Relaxed structures from a DFT study of these cases:
- an O vacancy with added NH near the interface of amorphous SiO2 on amorphous InGaZnO4 (model 2)
- an O vacancy near the interface of amorphous SiO2 on amorphous InGaZnO4 (model 2)

They can include metastable forms and reference structures, such as a clean host or a free molecule. Learned potentials proposed many of the starting structures, and made any amorphous part.

A periodic cell (Ga20HIn20NO149Si35Zn20, charge +2), relaxed in r2SCAN:
246
Lattice="11 0 0 0 11 0 0 0 26.7144" pbc="T T T"
In 8.371 5.741 0.053
In 0.006 9.05 0.083
Zn 9.028 1.188 0.235
O 6.993 1.447 0.197
O 3.53 9.048 0.175
Zn 10.741 3.532 0.606
O 7.243 3.941 0.558
O 6.716 6.893 0.749
O 6.812 9.472 0.915
Zn 5.888 0.144 0.953
Ga 2.563 10.523 1.123
O 9.749 10.587 1.058
Zn 2.657 7.573 1.251
O 9.756 7.883 1.355
Zn 2.361 2.55 1.7
O 3.947 6.24 1.686
O 4.241 0.054 1.814
O 9.56 2.428 1.808
O 1.449 9.192 1.835
O 1.036 4.074 2.015
O 9.09 5.353 2.079
O 1.641 0.852 2.212
Zn 10.706 6.571 2.349
In 8.461 9.237 2.307
Zn 10.564 0.747 2.478
In 7.896 3.441 2.59
In 5.72 6.648 2.582
O 1.493 6.851 2.926
O 3.509 3.304 2.987
In 2.826 5.237 3.175
O 6.615 2.022 3.415
O 7.464 7.641 3.464
Ga 4.587 10.256 3.475
O 6.76 5.07 3.635
O 8.978 10.855 3.562
Ga 1.623 8.6 3.657
O 3.534 8.762 3.719
In 0.058 3.613 3.782
Ga 8.498 5.991 3.825
O 6.399 10.193 3.765
Zn 4.811 2.389 4.02
O 0.136 1.624 4.238
Zn 1.93 0.864 4.324
O 9.147 4.063 4.398
O 4.434 6.243 4.406
O 10.077 6.733 4.42
O 3.882 0.611 4.522
Ga 7.339 0.687 4.481
O 0.891 10.024 4.64
O 1.537 4.657 5.057
Zn 6.907 8.658 5.133
Zn 10.069 0.015 5.19
Ga 5.736 5.14 5.318
Ga 3.723 7.704 5.444
O 1.793 7.785 5.538
O 4.577 3.632 5.608
O 8.669 1.314 5.694
O 5.052 8.999 5.955
Ga 2.761 3.639 6.107
In 0.237 6.334 6.13
O 6.643 6.733 6.12
O 8.385 9.55 6.053
O 6.221 0.955 6.233
O 2.294 1.832 6.201
In 9.039 3.274 6.415
O 7.047 4.226 6.391
In 4.361 0.02 6.523
Ga 1.104 9.469 6.48
O 10.989 10.982 6.928
O 3.971 6.668 7.02
O 9.543 5.322 7.112
Zn 6.13 2.71 7.242
Zn 7.882 0.41 7.346
Ga 7.734 5.804 7.318
O 2.703 9.896 7.26
Ga 0.877 1.514 7.399
O 10.866 3.036 7.438
O 10.878 8.323 7.447
Zn 5.559 7.729 7.501
Ga 9.054 8.832 7.583
O 2.798 4.106 7.877
O 7.995 2.299 8.131
O 1.064 6.09 8.179
Ga 2.962 5.956 8.357
O 8.191 7.406 8.356
O 4.427 0.643 8.572
Zn 0.032 4.497 8.727
Zn 3.364 2.511 8.844
O 8.37 10.129 8.767
O 5.378 3.082 8.979
O 5.414 8.777 9.022
O 1.692 1.459 9.052
O 7.178 5.244 9.054
Ga 0.658 7.82 9.235
In 3.525 9.723 9.183
O 2.568 7.752 9.536
Ga 8.59 2.697 9.822
O 4.149 5.751 9.805
Ga 8.701 6.167 9.82
Ga 5.648 4.664 9.923
O 0.494 9.585 10.021
Zn 9.809 10.569 10.042
O 9.97 1.507 10.098
O 9.473 4.379 10.158
O 10.316 7.069 10.229
In 6.999 8.923 10.321
In 5.272 1.333 10.445
Ga 0.694 1.993 10.489
O 3.695 2.666 10.812
O 1.035 3.825 10.777
O 7.335 2.137 11.088
Ga 3.691 7.085 11.129
O 3.482 10.619 11.053
O 7.871 7.11 11.182
O 6.075 10.612 11.306
O 8.704 9.734 11.516
Ga 2.725 3.94 11.633
O 5.907 4.738 11.744
In 1.555 10.121 11.735
O 5.304 7.875 11.838
Zn 10.562 4.648 11.919
O 0.903 1.113 12.07
O 2.974 5.695 12.233
In 9.642 7.954 12.256
O 2.707 8.279 12.265
In 7.583 0.37 12.483
Zn 6.938 3.39 12.67
O 10.8 6.307 12.796
In 6.68 6.408 12.785
In 4.385 9.649 12.763
Zn 1.473 7.06 13.185
O 0.302 9.056 13.284
O 2.595 3.406 13.388
O 6.159 1.853 13.47
O 8.093 4.74 13.513
O 10.352 3.477 13.598
O 8.991 0.741 13.828
O 8.165 7.573 13.829
O 2.433 10.495 13.782
In 0.951 2.094 13.879
O 5.643 10.488 14.157
In 3.451 5.061 14.27
O 5.251 6.236 14.396
Si 1.129 9.857 14.474
Si 9.185 4.112 14.574
Si 5.614 1.002 14.754
O 0.165 0.081 14.972
O 2.16 6.506 15.072
Si 9.52 10.996 15.131
O 4.145 1.508 15.224
O 8.957 9.506 15.305
O 8.316 3.044 15.43
Si 8.158 8.115 15.358
O 4.004 8.248 15.631
O 1.649 2.501 15.709
O 9.867 5.051 15.73
Si 5.279 7.245 15.705
O 1.415 8.915 15.742
O 6.587 8.152 15.782
O 6.605 1.174 16.035
Si 3.169 2.403 16.134
O 3.902 3.966 16.139
Si 2.498 7.768 16.06
O 9.192 0.795 16.483
Si 7.994 1.874 16.495
O 8.858 7.252 16.51
O 5.063 6.228 16.945
Si 9.425 5.858 17.074
Si 4.668 4.736 17.416
O 2.479 7.519 17.644
O 3.159 1.934 17.663
O 5.964 3.919 17.826
O 8.299 5.07 17.925
O 7.993 2.429 18.007
O 10.604 6.217 18.135
O 0.754 0.754 18.403
Si 7.43 3.846 18.519
O 3.65 4.783 18.64
Si 2.009 1.763 18.781
O 1.377 3.175 19.245
Si 2.639 7.937 19.199
O 9.855 9.755 19.257
O 3.092 9.468 19.466
Si 10.87 0.013 19.559
Si 10.815 6.518 19.72
O 3.75 7.032 19.936
O 2.883 1.098 19.978
N 1.166 7.544 19.965
O 7.367 3.878 20.126
Si 3.793 5.433 20.127
O 9.967 1.104 20.371
O 9.628 7.396 20.428
O 0.029 5.087 20.483
Si 2.595 10.61 20.519
Si 1.221 3.985 20.639
Si 9.258 8.972 20.595
O 0.996 10.44 20.597
O 5.217 5.175 20.769
H 1.154 7.876 20.927
O 2.586 4.799 20.987
O 7.675 9.051 20.978
Si 6.498 4.436 21.377
Si 9.422 0.561 21.806
O 1.002 2.868 21.793
O 9.832 9.939 21.834
O 7.8 0.53 21.919
O 3.19 10.493 21.992
O 7.346 5.492 22.231
Si 7.238 10.016 22.239
O 5.924 3.227 22.282
O 5.647 9.895 22.346
O 10.074 1.482 22.959
Si 4.393 10.622 23.04
Si 0.482 2.259 23.186
O 4.857 1.115 23.424
O 9.616 4.971 23.402
O 8.853 7.394 23.39
Si 8.261 5.875 23.503
Si 5.322 2.636 23.635
O 7.837 9.714 23.729
O 1.411 1.222 24.049
O 3.975 3.394 24.205
O 0.479 3.476 24.242
O 0.932 6.015 24.296
Si 8.875 8.661 24.396
O 3.878 9.918 24.396
Si 10.776 4.89 24.495
O 6.468 2.805 24.786
O 3.21 7.353 24.835
O 7.531 5.623 24.897
O 10.299 9.207 24.875
Si 2.045 6.38 25.414
Si 4.003 8.662 25.388
O 5.586 8.33 25.472
Si 1.216 1.276 25.668
Si 3.472 3.54 25.73
O 8.178 8.154 25.809
O 2.74 4.965 25.943
O 10.226 4.912 26.049
O 10.796 1.836 26.22
O 2.39 2.37 26.279
O 1.534 10.822 26.303
Si 6.364 2.899 26.397
O 1.29 7.161 26.619
Si 6.751 8.239 26.554
O 4.761 3.184 26.699

A periodic cell (Ga20HIn20NO149Si35Zn20, charge +1, net moment 1 μB), relaxed in r2SCAN:
246
Lattice="11 0 0 0 11 0 0 0 26.7144" pbc="T T T"
In 8.381 5.749 0.073
In 10.984 9.039 0.083
Zn 9.015 1.177 0.239
O 6.977 1.443 0.19
O 3.514 9.054 0.161
Zn 10.735 3.52 0.609
O 7.235 3.941 0.559
O 6.713 6.89 0.747
Zn 5.876 0.139 0.95
O 6.793 9.463 0.914
O 9.717 10.566 1.04
Ga 2.542 10.52 1.117
Zn 2.652 7.562 1.239
O 9.735 7.845 1.334
Zn 2.366 2.555 1.707
O 3.951 6.241 1.687
O 4.229 0.048 1.804
O 9.549 2.418 1.796
O 1.428 9.187 1.827
O 1.027 4.076 2.012
O 9.079 5.333 2.091
O 1.637 0.857 2.187
Zn 10.703 6.558 2.349
In 8.466 9.23 2.292
Zn 10.589 0.754 2.443
In 7.899 3.435 2.594
In 5.718 6.647 2.584
O 1.483 6.84 2.939
O 3.509 3.315 2.996
In 2.829 5.246 3.18
O 6.615 2.018 3.415
O 7.463 7.641 3.463
Ga 4.572 10.258 3.467
O 6.756 5.069 3.642
Ga 1.605 8.592 3.643
O 8.962 10.852 3.567
O 3.513 8.772 3.723
In 0.065 3.615 3.788
Ga 8.492 5.987 3.831
O 6.383 10.185 3.753
Zn 4.816 2.402 4.022
Zn 1.931 0.864 4.29
O 0.151 1.64 4.26
O 9.149 4.054 4.405
O 4.434 6.256 4.411
O 10.066 6.731 4.428
O 3.879 0.62 4.509
Ga 7.33 0.669 4.472
O 0.864 10.019 4.628
O 1.537 4.653 5.074
Zn 6.89 8.661 5.128
Zn 10.098 0.063 5.151
Ga 5.732 5.144 5.323
Ga 3.712 7.716 5.446
O 1.78 7.791 5.54
O 4.578 3.64 5.615
O 8.67 1.299 5.686
O 5.037 9.012 5.958
Ga 2.764 3.634 6.122
In 0.238 6.329 6.128
O 6.636 6.727 6.126
O 8.336 9.556 6.079
O 6.219 0.956 6.223
O 2.337 1.819 6.242
In 9.047 3.267 6.418
O 7.053 4.22 6.39
In 4.331 0.049 6.515
Ga 1.087 9.469 6.472
O 10.978 10.988 6.91
O 3.961 6.68 7.021
O 9.545 5.315 7.119
Zn 6.135 2.707 7.247
Zn 7.869 0.382 7.335
Ga 7.732 5.795 7.32
O 2.684 9.9 7.256
Ga 0.889 1.503 7.401
O 10.879 3.029 7.435
O 10.864 8.327 7.446
Zn 5.555 7.736 7.496
Ga 9.039 8.826 7.583
O 2.799 4.115 7.888
O 8.014 2.279 8.119
O 1.061 6.096 8.178
Ga 2.962 5.961 8.359
O 8.183 7.397 8.355
O 4.428 0.63 8.566
Zn 0.033 4.497 8.719
Zn 3.347 2.508 8.848
O 8.364 10.118 8.782
O 5.393 3.071 8.985
O 5.408 8.761 9.033
O 1.678 1.437 9.065
O 7.184 5.23 9.057
Ga 0.651 7.818 9.231
In 3.524 9.721 9.173
O 2.564 7.751 9.539
Ga 8.591 2.694 9.813
O 4.16 5.759 9.801
Ga 8.703 6.164 9.817
Ga 5.646 4.653 9.92
O 0.49 9.581 10.021
Zn 9.807 10.563 10.044
O 9.961 1.501 10.118
O 9.479 4.375 10.152
O 10.314 7.065 10.226
In 7.001 8.923 10.321
In 5.27 1.338 10.43
Ga 0.688 1.989 10.495
O 3.69 2.658 10.818
O 1.034 3.819 10.786
O 3.48 10.611 11.048
O 7.34 2.141 11.087
Ga 3.692 7.086 11.126
O 7.869 7.105 11.18
O 6.076 10.619 11.303
O 8.704 9.727 11.525
Ga 2.727 3.929 11.637
O 5.902 4.736 11.745
In 1.556 10.118 11.731
O 5.304 7.875 11.843
Zn 10.572 4.666 11.915
O 0.902 1.109 12.077
O 2.976 5.691 12.226
In 9.646 7.939 12.254
O 2.707 8.275 12.269
In 7.595 0.376 12.466
Zn 6.936 3.389 12.665
O 10.783 6.301 12.835
In 6.676 6.408 12.781
In 4.384 9.652 12.756
Zn 1.464 7.054 13.175
O 0.298 9.065 13.28
O 2.587 3.412 13.398
O 6.17 1.848 13.472
O 8.083 4.74 13.522
O 10.343 3.471 13.597
O 8.984 0.735 13.836
O 8.153 7.578 13.829
O 2.434 10.495 13.785
In 0.946 2.098 13.88
O 5.633 10.483 14.162
In 3.449 5.069 14.264
O 5.25 6.239 14.398
Si 1.128 9.857 14.471
Si 9.182 4.111 14.573
Si 5.616 0.998 14.75
O 0.163 0.077 14.978
O 2.16 6.503 15.076
Si 9.519 10.991 15.135
O 4.149 1.513 15.219
O 8.956 9.502 15.318
O 8.313 3.042 15.432
Si 8.153 8.113 15.358
O 4.001 8.248 15.636
O 1.646 2.487 15.715
O 9.867 5.04 15.735
Si 5.276 7.247 15.707
O 1.412 8.913 15.74
O 6.584 8.153 15.791
O 6.603 1.169 16.037
Si 3.168 2.403 16.128
O 3.899 3.968 16.136
Si 2.494 7.766 16.063
O 9.19 0.793 16.487
Si 7.992 1.871 16.495
O 8.852 7.242 16.506
O 5.063 6.226 16.946
Si 9.426 5.853 17.075
Si 4.664 4.735 17.413
O 2.476 7.517 17.645
O 3.168 1.936 17.659
O 5.962 3.918 17.823
O 8.298 5.067 17.928
O 7.988 2.427 18.008
O 10.604 6.215 18.13
O 0.763 0.751 18.396
Si 7.427 3.845 18.519
O 3.649 4.777 18.639
Si 2.016 1.762 18.775
O 1.38 3.171 19.24
Si 2.627 7.928 19.207
O 9.863 9.751 19.248
O 3.087 9.463 19.47
Si 10.875 0.012 19.552
Si 10.822 6.523 19.717
O 3.769 7.035 19.917
O 2.893 1.096 19.968
N 1.161 7.543 19.961
O 7.359 3.878 20.126
Si 3.787 5.44 20.122
O 9.961 1.103 20.353
O 9.616 7.387 20.419
O 0.012 5.077 20.47
Si 2.595 10.61 20.515
Si 1.212 3.989 20.629
Si 9.261 8.965 20.583
O 0.996 10.46 20.604
O 5.204 5.163 20.777
H 1.15 7.87 20.924
O 2.575 4.81 20.977
O 7.676 9.054 20.96
Si 6.488 4.429 21.38
Si 9.42 0.559 21.79
O 1.002 2.868 21.784
O 9.829 9.937 21.821
O 7.797 0.531 21.901
O 3.192 10.504 21.988
O 7.328 5.48 22.246
Si 7.239 10.016 22.223
O 5.921 3.21 22.276
O 5.648 9.895 22.328
O 10.07 1.482 22.942
Si 4.397 10.618 23.035
Si 0.478 2.258 23.175
O 4.869 1.105 23.434
O 9.605 4.969 23.403
O 8.832 7.392 23.382
Si 8.25 5.872 23.512
Si 5.323 2.63 23.637
O 7.837 9.719 23.713
O 1.403 1.22 24.04
O 3.971 3.385 24.196
O 0.47 3.472 24.232
O 0.923 6.009 24.289
Si 8.867 8.66 24.389
O 3.879 9.907 24.382
Si 10.767 4.885 24.494
O 6.467 2.815 24.785
O 3.197 7.351 24.823
O 7.535 5.627 24.914
O 10.296 9.188 24.863
Si 2.035 6.376 25.407
Si 3.99 8.658 25.385
O 5.572 8.314 25.469
Si 1.206 1.271 25.66
Si 3.463 3.533 25.722
O 8.161 8.168 25.799
O 2.737 4.961 25.928
O 10.223 4.902 26.048
O 10.784 1.83 26.208
O 2.381 2.366 26.265
O 1.521 10.815 26.288
Si 6.358 2.901 26.399
O 1.281 7.15 26.612
Si 6.738 8.235 26.551
O 4.752 3.183 26.692

A periodic cell (Ga20HIn20NO149Si35Zn20), relaxed in r2SCAN:
246
Lattice="11 0 0 0 11 0 0 0 26.7144" pbc="T T T"
In 8.409 5.779 0.105
In 10.986 9.016 0.06
Zn 9.029 1.146 0.241
O 6.99 1.442 0.18
O 3.511 9.031 0.15
Zn 10.731 3.498 0.618
O 7.247 3.948 0.556
O 6.713 6.902 0.746
O 6.794 9.476 0.907
Zn 5.899 0.168 1.011
O 9.744 10.527 0.993
Ga 2.537 10.501 1.108
Zn 2.652 7.543 1.242
O 9.719 7.786 1.283
Zn 2.356 2.53 1.731
O 3.954 6.226 1.689
O 4.222 0.027 1.798
O 9.541 2.394 1.793
O 1.429 9.157 1.813
O 1.022 4.055 2.018
O 9.082 5.314 2.106
O 1.621 0.83 2.16
In 8.484 9.216 2.266
Zn 10.698 6.551 2.362
Zn 10.563 0.709 2.452
In 7.895 3.422 2.596
In 5.718 6.645 2.591
O 1.482 6.819 2.942
O 3.535 3.312 2.965
In 2.834 5.228 3.189
O 6.598 1.986 3.364
O 7.464 7.63 3.458
Ga 4.554 10.247 3.471
O 8.932 10.805 3.54
O 6.748 5.056 3.646
Ga 1.619 8.575 3.642
O 3.524 8.741 3.708
In 0.055 3.597 3.797
Ga 8.486 5.973 3.844
O 6.357 10.178 3.756
Zn 4.814 2.382 4.026
Zn 1.912 0.818 4.271
O 0.156 1.625 4.251
Ga 7.354 0.654 4.435
O 9.142 4.058 4.409
O 4.431 6.245 4.416
O 10.06 6.732 4.43
O 3.853 0.615 4.494
O 0.908 10.002 4.619
O 1.535 4.63 5.076
Zn 6.877 8.669 5.115
Zn 10.078 0.084 5.153
Ga 5.723 5.132 5.332
Ga 3.71 7.704 5.455
O 1.783 7.767 5.546
O 4.559 3.634 5.597
O 8.624 1.335 5.651
O 5.021 9.004 5.961
Ga 2.757 3.608 6.133
In 0.238 6.324 6.124
O 6.641 6.722 6.125
O 8.298 9.561 6.1
O 6.167 0.956 6.233
O 2.353 1.79 6.283
In 9.026 3.237 6.417
O 7.033 4.215 6.41
In 4.294 0.066 6.515
Ga 1.079 9.47 6.465
O 10.975 10.961 6.932
O 3.968 6.664 7.031
O 9.542 5.3 7.125
Zn 7.849 0.38 7.291
Zn 6.14 2.679 7.266
Ga 7.725 5.785 7.326
O 2.681 9.874 7.262
Ga 0.88 1.475 7.415
O 10.88 3.012 7.418
O 10.857 8.309 7.442
Zn 5.559 7.74 7.489
Ga 9.037 8.829 7.579
O 2.795 4.106 7.894
O 8.032 2.263 8.133
O 1.056 6.088 8.183
Ga 2.959 5.943 8.362
O 8.191 7.393 8.358
O 4.41 0.614 8.586
Zn 10.988 4.498 8.672
O 8.36 10.118 8.785
Zn 3.327 2.496 8.862
O 5.392 3.06 9
O 1.655 1.424 9.089
O 7.176 5.237 9.071
O 5.406 8.732 9.05
Ga 0.647 7.808 9.226
In 3.528 9.708 9.172
O 2.56 7.741 9.548
Ga 8.589 2.693 9.812
O 4.147 5.743 9.815
Ga 8.698 6.167 9.819
Ga 5.638 4.64 9.921
O 0.486 9.566 10.03
Zn 9.819 10.568 10.018
O 9.95 1.501 10.171
O 9.481 4.378 10.15
O 10.316 7.058 10.239
In 7.022 8.943 10.296
In 5.267 1.34 10.422
Ga 0.683 1.988 10.519
O 3.676 2.633 10.843
O 1.034 3.808 10.833
O 7.342 2.153 11.101
Ga 3.681 7.079 11.129
O 3.478 10.588 11.057
O 7.867 7.117 11.183
O 6.083 10.622 11.306
O 8.718 9.734 11.523
Ga 2.733 3.912 11.657
In 1.554 10.109 11.736
O 5.896 4.738 11.753
Zn 10.574 4.674 11.909
O 5.288 7.864 11.86
O 0.902 1.097 12.1
O 2.969 5.684 12.239
In 9.645 7.942 12.249
O 2.693 8.263 12.28
In 7.623 0.394 12.437
Zn 6.923 3.39 12.671
In 6.67 6.415 12.776
In 4.388 9.646 12.752
O 10.766 6.298 12.857
Zn 1.453 7.044 13.175
O 0.29 9.063 13.295
O 2.595 3.412 13.429
O 6.185 1.834 13.482
O 8.071 4.738 13.54
O 10.335 3.464 13.605
O 8.147 7.584 13.835
O 2.435 10.485 13.798
O 8.974 0.721 13.856
In 0.947 2.101 13.888
O 5.611 10.469 14.183
In 3.454 5.08 14.266
O 5.257 6.241 14.413
Si 1.127 9.852 14.48
Si 9.176 4.104 14.578
Si 5.617 0.986 14.752
O 0.162 0.071 14.995
O 2.157 6.5 15.09
Si 9.52 10.98 15.149
O 4.155 1.52 15.22
O 8.965 9.49 15.346
O 8.309 3.037 15.446
Si 8.151 8.107 15.365
O 1.643 2.475 15.732
O 9.868 5.027 15.743
Si 5.278 7.249 15.719
O 4 8.244 15.654
O 6.584 8.158 15.807
O 1.41 8.91 15.754
O 6.6 1.155 16.047
Si 3.172 2.406 16.125
O 3.9 3.973 16.142
Si 2.491 7.762 16.073
O 9.189 0.786 16.501
Si 7.988 1.861 16.501
O 8.839 7.223 16.511
O 5.072 6.227 16.96
Si 9.428 5.842 17.078
Si 4.666 4.735 17.418
O 3.181 1.94 17.659
O 2.476 7.51 17.656
O 5.963 3.918 17.834
O 8.309 5.053 17.944
O 7.979 2.414 18.017
O 10.61 6.212 18.128
O 0.773 0.746 18.388
Si 7.428 3.836 18.527
O 3.649 4.776 18.644
Si 2.025 1.761 18.768
O 1.383 3.167 19.236
Si 2.626 7.92 19.217
O 9.875 9.745 19.235
Si 10.883 0.008 19.543
O 3.091 9.455 19.477
Si 10.828 6.52 19.715
O 3.773 7.03 19.927
O 2.902 1.093 19.96
N 1.161 7.54 19.967
O 7.36 3.869 20.135
Si 3.788 5.435 20.128
O 9.964 1.099 20.337
O 9.613 7.381 20.409
O 0.011 5.069 20.464
Si 2.601 10.61 20.513
Si 1.211 3.982 20.627
Si 9.265 8.96 20.569
O 1.001 10.465 20.601
O 5.204 5.15 20.783
H 1.149 7.861 20.932
O 7.678 9.054 20.94
O 2.573 4.803 20.979
Si 6.482 4.407 21.39
Si 9.42 0.555 21.774
O 1.001 2.857 21.776
O 9.832 9.935 21.803
O 7.797 0.529 21.874
O 3.202 10.516 21.984
Si 7.243 10.013 22.207
O 5.909 3.177 22.266
O 7.313 5.447 22.275
O 5.652 9.886 22.314
O 10.068 1.475 22.927
Si 4.405 10.604 23.036
Si 0.478 2.248 23.171
O 9.607 4.976 23.407
O 8.794 7.39 23.361
O 4.89 1.081 23.457
Si 8.244 5.864 23.529
Si 5.331 2.613 23.645
O 7.852 9.729 23.693
O 1.403 1.211 24.029
O 3.977 3.366 24.194
O 0.463 3.463 24.221
O 0.933 5.99 24.283
Si 8.865 8.654 24.375
O 3.871 9.878 24.364
Si 10.768 4.876 24.501
O 6.483 2.821 24.778
O 3.209 7.326 24.811
O 10.312 9.142 24.827
O 7.556 5.63 24.942
Si 2.046 6.355 25.401
Si 3.991 8.637 25.379
O 5.575 8.309 25.458
Si 1.215 1.256 25.656
Si 3.473 3.513 25.724
O 8.153 8.19 25.786
O 2.746 4.942 25.922
O 10.231 4.89 26.052
O 10.795 1.82 26.198
O 2.393 2.347 26.254
O 1.536 10.794 26.262
Si 6.378 2.903 26.398
O 1.292 7.131 26.601
Si 6.735 8.246 26.55
O 4.768 3.172 26.683

A periodic cell (Ga20HIn20NO149Si35Zn20), relaxed in HSE06:
246
Lattice="11 0 0 0 11 0 0 0 26.7144" pbc="T T T"
In 8.349 5.687 0.058
In 10.994 9.038 0.07
O 3.524 9.06 0.122
Zn 9.015 1.146 0.209
O 6.953 1.404 0.152
O 7.223 3.899 0.544
Zn 10.713 3.505 0.621
O 6.727 6.87 0.735
O 6.816 9.435 0.91
Zn 5.877 0.096 0.951
O 9.749 10.55 0.982
Ga 2.541 10.532 1.103
Zn 2.678 7.574 1.228
O 9.777 7.855 1.34
O 9.499 2.393 1.749
Zn 2.338 2.578 1.735
O 3.982 6.27 1.713
O 4.227 0.02 1.802
O 1.461 9.18 1.807
O 0.982 4.076 2.032
O 9.058 5.33 2.062
O 1.634 0.863 2.152
Zn 10.724 6.542 2.334
In 8.512 9.236 2.267
Zn 10.559 0.752 2.429
In 7.905 3.427 2.6
In 5.747 6.66 2.594
O 1.506 6.841 2.94
O 3.513 3.356 2.979
In 2.867 5.278 3.206
O 6.604 2.029 3.397
O 7.474 7.648 3.452
Ga 4.554 10.277 3.486
O 8.927 10.821 3.534
O 6.764 5.08 3.647
Ga 1.634 8.598 3.636
O 3.529 8.773 3.732
In 0.091 3.633 3.841
Ga 8.5 5.989 3.806
O 6.351 10.204 3.773
Zn 4.804 2.415 4.029
O 0.155 1.654 4.224
Zn 1.909 0.833 4.267
Ga 7.359 0.672 4.425
O 9.156 4.058 4.379
O 4.449 6.279 4.423
O 10.081 6.704 4.407
O 3.855 0.638 4.513
O 0.917 10.018 4.615
Zn 10.085 0.116 5.143
O 1.548 4.667 5.088
Zn 6.882 8.691 5.118
Ga 5.74 5.159 5.331
Ga 3.714 7.731 5.462
O 1.784 7.795 5.545
O 8.617 1.347 5.647
O 4.564 3.68 5.593
O 5.027 9.024 5.975
Ga 2.772 3.647 6.144
In 0.247 6.365 6.113
O 6.635 6.732 6.14
O 8.304 9.573 6.108
O 6.162 0.975 6.26
O 2.344 1.841 6.276
In 9.011 3.249 6.391
O 7.047 4.231 6.408
In 4.308 0.077 6.529
Ga 1.093 9.502 6.464
O 10.999 10.996 6.915
O 3.947 6.704 7.042
O 9.546 5.321 7.088
Zn 7.851 0.392 7.289
Zn 6.155 2.701 7.281
Ga 7.734 5.8 7.324
O 2.693 9.899 7.271
Ga 0.88 1.516 7.408
O 10.857 3.034 7.382
O 10.867 8.346 7.443
Zn 5.549 7.754 7.499
Ga 9.044 8.844 7.582
O 2.809 4.142 7.9
O 8.045 2.284 8.134
O 1.043 6.113 8.171
O 8.211 7.399 8.344
Ga 2.947 5.977 8.373
O 4.4 0.632 8.6
Zn 10.919 4.545 8.604
O 8.364 10.124 8.788
Zn 3.316 2.532 8.885
O 5.398 3.087 9.012
O 1.634 1.485 9.087
O 7.169 5.273 9.068
O 5.414 8.755 9.06
Ga 0.637 7.832 9.231
In 3.538 9.716 9.179
O 2.546 7.754 9.553
Ga 8.595 2.708 9.814
O 4.147 5.774 9.82
Ga 8.683 6.201 9.826
Ga 5.636 4.672 9.923
O 0.478 9.584 10.047
Zn 9.811 10.584 10.033
O 9.478 4.403 10.131
O 9.947 1.519 10.19
O 10.296 7.094 10.237
In 7.019 8.983 10.3
In 5.281 1.371 10.406
Ga 0.677 2 10.541
O 3.699 2.653 10.86
O 1.036 3.794 10.908
O 7.348 2.17 11.104
Ga 3.665 7.081 11.149
O 3.457 10.564 11.062
O 7.845 7.153 11.183
O 6.079 10.658 11.289
O 8.698 9.751 11.53
Ga 2.736 3.901 11.696
O 5.92 4.767 11.749
In 1.543 10.108 11.746
Zn 10.569 4.682 11.92
O 5.262 7.876 11.884
O 0.908 1.099 12.116
O 2.98 5.675 12.258
In 9.624 7.96 12.253
O 2.671 8.259 12.286
In 7.606 0.414 12.437
Zn 6.914 3.405 12.681
O 10.743 6.321 12.838
In 6.654 6.441 12.778
In 4.362 9.649 12.752
Zn 1.43 7.052 13.192
O 0.277 9.066 13.298
O 6.187 1.838 13.489
O 2.609 3.418 13.467
O 10.329 3.456 13.618
O 8.066 4.729 13.573
O 8.128 7.588 13.838
O 2.418 10.476 13.8
O 8.93 0.669 13.882
In 0.95 2.115 13.894
O 5.579 10.479 14.167
In 3.451 5.095 14.284
O 5.252 6.244 14.424
Si 1.111 9.853 14.482
Si 9.172 4.086 14.595
Si 5.61 0.985 14.749
O 0.142 0.063 14.998
O 2.153 6.508 15.089
O 4.16 1.534 15.224
Si 9.506 10.949 15.167
Si 8.14 8.088 15.376
O 8.985 9.449 15.379
O 8.324 3.01 15.464
O 1.644 2.451 15.737
Si 5.273 7.249 15.729
O 3.996 8.242 15.663
O 9.875 5.003 15.757
O 6.575 8.16 15.815
O 1.406 8.911 15.752
O 6.593 1.136 16.042
Si 3.171 2.408 16.129
Si 2.486 7.767 16.072
O 3.884 3.98 16.152
O 9.17 0.75 16.518
Si 7.979 1.832 16.506
O 8.8 7.175 16.511
O 5.064 6.226 16.964
Si 9.427 5.817 17.086
Si 4.67 4.733 17.418
O 2.466 7.504 17.65
O 3.188 1.943 17.662
O 5.976 3.92 17.797
O 7.956 2.382 18.022
O 8.335 5.012 17.962
O 10.604 6.221 18.124
O 0.786 0.755 18.394
Si 7.423 3.811 18.519
O 3.679 4.768 18.662
Si 2.039 1.762 18.774
O 1.405 3.168 19.246
Si 2.629 7.92 19.204
O 9.887 9.756 19.228
O 3.095 9.455 19.444
Si 10.897 0.012 19.541
Si 10.836 6.526 19.707
O 3.778 7.037 19.913
O 2.915 1.085 19.959
N 1.171 7.539 19.962
O 7.326 3.85 20.121
Si 3.797 5.448 20.134
O 9.982 1.103 20.334
O 9.632 7.395 20.404
O 0.022 5.076 20.451
Si 2.614 10.598 20.493
Si 1.222 3.994 20.626
Si 9.284 8.971 20.559
O 1.016 10.459 20.589
O 5.203 5.179 20.808
H 1.161 7.857 20.926
O 7.7 9.063 20.931
O 2.577 4.822 20.978
Si 6.481 4.414 21.381
Si 9.439 0.561 21.768
O 1.009 2.88 21.779
O 9.848 9.944 21.793
O 7.82 0.531 21.877
O 3.223 10.471 21.956
O 7.345 5.448 22.235
Si 7.273 10.015 22.203
O 5.909 3.195 22.267
O 5.684 9.895 22.303
O 10.082 1.486 22.917
Si 4.422 10.597 23.006
Si 0.483 2.265 23.167
O 4.865 1.09 23.405
O 9.617 4.983 23.4
O 8.804 7.385 23.358
Si 8.252 5.861 23.502
Si 5.316 2.611 23.626
O 7.877 9.721 23.688
O 1.405 1.23 24.025
O 3.97 3.366 24.18
O 0.462 3.476 24.218
O 0.936 5.998 24.289
O 3.913 9.877 24.343
Si 8.879 8.641 24.376
Si 10.77 4.888 24.499
O 6.46 2.791 24.767
O 3.216 7.341 24.793
O 10.317 9.128 24.843
O 7.533 5.611 24.895
Si 2.058 6.372 25.392
Si 4.009 8.643 25.364
O 5.586 8.296 25.468
Si 1.213 1.282 25.65
Si 3.468 3.525 25.706
O 8.166 8.16 25.779
O 2.771 4.965 25.905
O 10.214 4.899 26.041
O 10.793 1.835 26.184
O 2.377 2.382 26.245
O 1.545 10.827 26.259
Si 6.35 2.863 26.384
Si 6.755 8.215 26.547
O 1.315 7.146 26.595
O 4.752 3.163 26.667
